Relaxed structures: P63/mmc WB2(0001) on R-3m MgCN2(01-12)

10 cells of WB2(0001) on 5 of MgCN2(01-12), with [14-50] along [4-3-11]; the film is strained by +3.7% and +1.2% in the plane and −1.1% along its normal. The learned potential PET-MAD placed the film on the substrate, for up to three pairs of terminations. DFT then relaxed up to 6 Å on each side of the interface, with the rest of the substrate held and the rest of the film rigid, and the same atoms of each slab alone.

The interface (80 B, 35 C, 35 Mg, 70 N and 40 W atoms), relaxed in r2SCAN+rVV10:
260
Lattice="-6.4857 5.0642 0 -3.2429 -10.1284 0 0 0 44.8" pbc="T T F"
N -4.866 -7.65 7.041
N -8.109 -2.586 7.041
N -4.866 -2.586 7.041
N -1.623 -2.585 7.041
N -4.866 2.479 7.041
C -4.864 -8.814 7.367
C -8.107 -3.75 7.367
C -4.864 -3.75 7.367
C -1.621 -3.75 7.367
C -4.864 1.314 7.367
Mg -6.487 -6.347 7.481
Mg -3.244 -6.347 7.481
Mg -6.487 -1.283 7.481
Mg -3.244 -1.283 7.481
Mg -6.487 3.781 7.481
N -8.108 -4.931 7.735
N -4.865 -4.931 7.735
N -1.622 -4.931 7.735
N -4.865 0.133 7.735
N -1.622 0.133 7.735
N -6.487 -6.572 9.614
N -3.244 -6.572 9.614
N -6.487 -1.508 9.614
N -3.244 -1.508 9.614
N -6.487 3.556 9.614
C -3.244 -7.718 10.027
Mg -8.108 -5.183 9.976
Mg -4.866 -5.183 9.976
C -6.487 -2.653 10.027
C -3.244 -2.653 10.027
Mg -8.108 -0.119 9.976
Mg -4.866 -0.119 9.976
Mg -1.623 -0.119 9.976
C -6.487 2.411 10.027
C -3.244 2.411 10.027
N -3.243 -8.866 10.439
N -6.486 -3.801 10.439
N -3.243 -3.801 10.439
N -6.486 1.263 10.439
N -3.243 1.263 10.439
N -8.107 -5.547 12.158
N -4.864 -5.547 12.158
N -8.107 -0.482 12.158
N -4.864 -0.482 12.158
N -1.621 -0.482 12.158
Mg -3.243 -9.217 12.611
C -4.864 -6.685 12.611
Mg -6.486 -4.153 12.611
Mg -3.243 -4.153 12.611
C -8.107 -1.621 12.611
C -4.864 -1.621 12.611
C -1.621 -1.621 12.611
Mg -6.486 0.911 12.611
Mg -3.243 0.911 12.611
C -4.864 3.443 12.611
N -4.864 -7.824 13.065
N -8.107 -2.76 13.065
N -4.864 -2.76 13.065
N -1.621 -2.76 13.065
N -4.864 2.304 13.065
N -3.243 -9.572 14.768
N -6.486 -4.508 14.768
N -3.243 -4.508 14.768
N -6.486 0.556 14.768
N -3.243 0.556 14.768
Mg -4.864 -8.179 15.221
C -6.486 -5.647 15.221
C -3.243 -5.647 15.221
Mg -8.107 -3.115 15.221
Mg -4.864 -3.115 15.221
Mg -1.621 -3.115 15.221
C -6.486 -0.583 15.221
C -3.243 -0.583 15.221
Mg -4.864 1.949 15.221
C -6.486 4.481 15.221
N -6.486 -6.786 15.674
N -3.243 -6.786 15.674
N -6.486 -1.721 15.674
N -3.243 -1.721 15.674
N -6.486 3.343 15.674
N -4.864 -8.534 17.377
N -8.107 -3.47 17.377
N -4.864 -3.47 17.377
N -1.621 -3.47 17.377
N -4.864 1.594 17.377
Mg -6.486 -7.141 17.83
Mg -3.243 -7.141 17.83
C -8.107 -4.609 17.83
C -4.864 -4.609 17.83
C -1.621 -4.609 17.83
Mg -6.486 -2.077 17.83
Mg -3.243 -2.077 17.83
C -4.864 0.455 17.83
C -1.621 0.456 17.83
Mg -6.486 2.988 17.83
N -8.107 -5.747 18.283
N -4.864 -5.747 18.283
N -8.107 -0.683 18.283
N -4.864 -0.683 18.283
N -1.621 -0.683 18.283
N -6.475 -7.455 20.03
N -3.281 -7.401 20.014
N -3.257 -2.499 20.018
N -6.456 -2.411 19.971
N -6.464 2.614 19.977
C -3.268 -8.568 20.373
Mg -8.109 -6.056 20.404
Mg -4.887 -6.066 20.436
C -6.443 -3.536 20.438
Mg -1.629 -1.063 20.396
C -6.468 1.485 20.441
C -3.265 1.507 20.399
C -3.262 -3.604 20.546
Mg -4.849 -1.08 20.466
Mg -8.08 -1.086 20.572
N -3.245 -9.728 20.745
N -3.292 0.345 20.771
N -6.442 -4.666 20.911
N -6.474 0.351 20.908
N -3.274 -4.721 21.056
N -1.611 -1.353 22.426
N -8.179 -6.178 22.527
N -7.959 -1.494 22.637
Mg -3.272 -9.903 22.868
Mg -3.277 0.14 22.899
C -4.907 2.788 22.906
Mg -6.52 -4.868 23.027
N -4.698 -1.34 23.046
Mg -6.382 0.035 22.991
Mg -3.214 -5.306 23.103
N -5.182 -6.43 23.225
N -4.868 1.613 23.241
N -4.898 -8.834 23.4
C -1.432 -1.661 23.576
C -8.195 -2.162 23.729
C -5.129 -7.604 23.754
N -4.912 -3.681 23.84
C -4.745 -2.355 23.884
N -8.187 -3.562 24.029
N -1.803 -4.117 24.422
W -5.668 -6.305 25.542
W -6.4 -3.283 25.533
W -1.232 -2.322 25.483
W -4.295 -1.08 25.494
W -1.907 0.887 25.523
W -2.734 -7.307 25.607
W -8.579 -5.179 25.577
W -3.56 -4.233 25.592
W -4.892 1.842 25.556
W -7.191 -0.184 25.652
B -2.446 -0.843 26.998
B -3.064 2.162 27.026
B -5.981 3.178 27.039
B -3.403 -9.013 27.05
B -4.024 -5.945 27.074
B -6.92 -4.948 27.054
B -1.797 -3.893 27.139
B -4.693 -2.853 27.055
B -7.632 -1.898 27.107
B -5.388 0.188 27.077
B -5.76 -6.289 27.701
B -8.692 -5.28 27.688
B -3.512 -4.241 27.738
B -6.405 -3.243 27.715
B -1.249 -2.195 27.701
B -4.157 -1.184 27.681
B -1.894 0.807 27.688
B -4.812 1.847 27.694
B -2.865 -7.271 27.754
B -7.078 -0.184 27.777
W -3.398 -8.969 29.3
W -4.048 -5.932 29.335
W -6.941 -4.916 29.307
W -1.762 -3.899 29.321
W -4.698 -2.885 29.285
W -7.595 -1.898 29.326
W -2.409 -0.871 29.287
W -5.334 0.146 29.326
W -3.064 2.175 29.308
W -6.002 3.193 29.31
B -4.575 -7.622 30.867
B -2.846 -7.283 30.866
B -7.494 -6.609 30.867
B -5.765 -6.271 30.866
B -2.305 -5.596 30.867
B -8.683 -5.258 30.866
B -5.224 -4.583 30.867
B -3.495 -4.245 30.866
B -8.143 -3.57 30.867
B -6.413 -3.232 30.866
B -2.954 -2.557 30.867
B -1.225 -2.219 30.866
B -5.872 -1.544 30.867
B -4.143 -1.206 30.866
B -0.684 -0.532 30.867
B -7.062 -0.194 30.866
B -3.603 0.481 30.867
B -1.873 0.819 30.866
B -6.521 1.494 30.867
B -4.792 1.832 30.866
W -3.389 -8.97 32.42
W -4.037 -5.931 32.42
W -6.956 -4.919 32.42
W -1.767 -3.906 32.42
W -4.686 -2.893 32.42
W -7.604 -1.88 32.42
W -2.416 -0.867 32.42
W -5.334 0.146 32.42
W -3.064 2.171 32.42
W -5.983 3.184 32.42
B -2.856 -7.277 33.978
B -5.774 -6.264 33.978
B -8.693 -5.251 33.978
B -3.504 -4.238 33.978
B -6.423 -3.225 33.978
B -1.234 -2.212 33.978
B -4.153 -1.2 33.978
B -7.072 -0.187 33.978
B -1.883 0.826 33.978
B -4.802 1.839 33.978
B -3.39 -8.971 34.629
B -4.039 -5.932 34.629
B -6.957 -4.919 34.629
B -1.769 -3.907 34.629
B -4.687 -2.894 34.629
B -7.606 -1.881 34.629
B -2.417 -0.868 34.629
B -5.336 0.145 34.629
B -3.066 2.171 34.629
B -5.984 3.183 34.629
W -2.86 -7.279 36.208
W -5.778 -6.266 36.208
W -8.697 -5.253 36.208
W -3.508 -4.24 36.208
W -6.427 -3.228 36.208
W -1.238 -2.215 36.208
W -4.157 -1.202 36.208
W -7.075 -0.189 36.208
W -1.887 0.824 36.208
W -4.805 1.837 36.208
B -4.593 -7.611 37.737
B -7.512 -6.598 37.737
B -2.323 -5.585 37.737
B -5.242 -4.572 37.737
B -8.16 -3.56 37.737
B -2.972 -2.547 37.737
B -5.891 -1.534 37.737
B -0.702 -0.521 37.737
B -3.621 0.492 37.737
B -6.539 1.505 37.737
B -3.399 -8.964 37.753
B -4.048 -5.925 37.753
B -6.967 -4.912 37.753
B -1.778 -3.9 37.753
B -4.697 -2.887 37.753
B -7.615 -1.874 37.753
B -2.427 -0.861 37.753
B -5.345 0.152 37.753
B -3.075 2.177 37.753
B -5.994 3.19 37.753

The strained slab of P63/mmc WB2(0001) alone (80 B and 40 W atoms), relaxed in r2SCAN+rVV10:
120
Lattice="-6.4857 5.0642 0 -3.2429 -10.1284 0 0 0 25.6" pbc="T T F"
W -2.766 -7.344 6.7
W -5.684 -6.331 6.7
W -8.603 -5.318 6.7
W -3.414 -4.305 6.7
W -6.333 -3.293 6.7
W -1.144 -2.28 6.7
W -4.063 -1.267 6.7
W -6.981 -0.254 6.7
W -1.793 0.759 6.7
W -4.711 1.772 6.7
B -3.295 -9.036 8.167
B -3.943 -5.997 8.167
B -6.862 -4.984 8.167
B -1.673 -3.971 8.167
B -4.592 -2.958 8.167
B -7.51 -1.946 8.167
B -2.322 -0.933 8.167
B -5.24 0.08 8.167
B -2.97 2.106 8.167
B -5.889 3.119 8.167
B -2.754 -7.351 8.807
B -5.673 -6.338 8.807
B -8.591 -5.325 8.807
B -3.402 -4.312 8.807
B -6.321 -3.299 8.807
B -1.132 -2.287 8.807
B -4.051 -1.274 8.807
B -6.97 -0.261 8.807
B -1.781 0.752 8.807
B -4.7 1.765 8.807
W -3.292 -9.035 10.423
W -3.941 -5.997 10.423
W -6.86 -4.984 10.423
W -1.671 -3.971 10.423
W -4.59 -2.958 10.423
W -7.508 -1.946 10.423
W -2.32 -0.933 10.423
W -5.238 0.08 10.423
W -2.968 2.106 10.423
W -5.887 3.119 10.423
B -4.479 -7.689 11.982
B -2.75 -7.351 11.981
B -7.397 -6.677 11.982
B -5.668 -6.338 11.981
B -2.209 -5.664 11.982
B -8.587 -5.326 11.981
B -5.127 -4.651 11.982
B -3.398 -4.313 11.981
B -8.046 -3.638 11.982
B -6.317 -3.3 11.981
B -2.857 -2.625 11.982
B -1.128 -2.287 11.981
B -5.776 -1.612 11.982
B -4.047 -1.274 11.981
B -0.588 -0.6 11.982
B -6.965 -0.261 11.981
B -3.506 0.413 11.982
B -1.777 0.751 11.981
B -6.425 1.426 11.982
B -4.695 1.764 11.981
W -3.292 -9.038 13.535
W -3.941 -5.999 13.535
W -6.859 -4.986 13.535
W -1.671 -3.974 13.535
W -4.589 -2.961 13.535
W -7.508 -1.948 13.535
W -2.319 -0.935 13.535
W -5.238 0.078 13.535
W -2.968 2.103 13.535
W -5.886 3.116 13.535
B -2.76 -7.345 15.094
B -5.678 -6.332 15.094
B -8.597 -5.319 15.094
B -3.408 -4.306 15.094
B -6.327 -3.293 15.094
B -1.138 -2.28 15.094
B -4.057 -1.267 15.094
B -6.975 -0.255 15.094
B -1.787 0.758 15.094
B -4.705 1.771 15.094
B -3.294 -9.039 15.744
B -3.942 -6 15.744
B -6.861 -4.987 15.744
B -1.672 -3.974 15.744
B -4.591 -2.962 15.744
B -7.51 -1.949 15.744
B -2.321 -0.936 15.744
B -5.239 0.077 15.744
B -2.969 2.103 15.744
B -5.888 3.115 15.744
W -2.763 -7.347 17.323
W -5.682 -6.334 17.323
W -8.6 -5.321 17.323
W -3.412 -4.308 17.323
W -6.33 -3.295 17.323
W -1.142 -2.283 17.323
W -4.061 -1.27 17.323
W -6.979 -0.257 17.323
W -1.79 0.756 17.323
W -4.709 1.769 17.323
B -3.303 -9.032 18.868
B -4.497 -7.679 18.853
B -7.416 -6.666 18.853
B -3.952 -5.993 18.868
B -2.227 -5.653 18.853
B -6.87 -4.98 18.868
B -5.145 -4.64 18.853
B -1.682 -3.967 18.868
B -8.064 -3.627 18.853
B -4.6 -2.955 18.868
B -2.876 -2.615 18.853
B -7.519 -1.942 18.868
B -5.794 -1.602 18.853
B -2.33 -0.929 18.868
B -0.606 -0.589 18.853
B -5.249 0.084 18.868
B -3.524 0.424 18.853
B -6.443 1.437 18.853
B -2.979 2.109 18.868
B -5.897 3.122 18.868
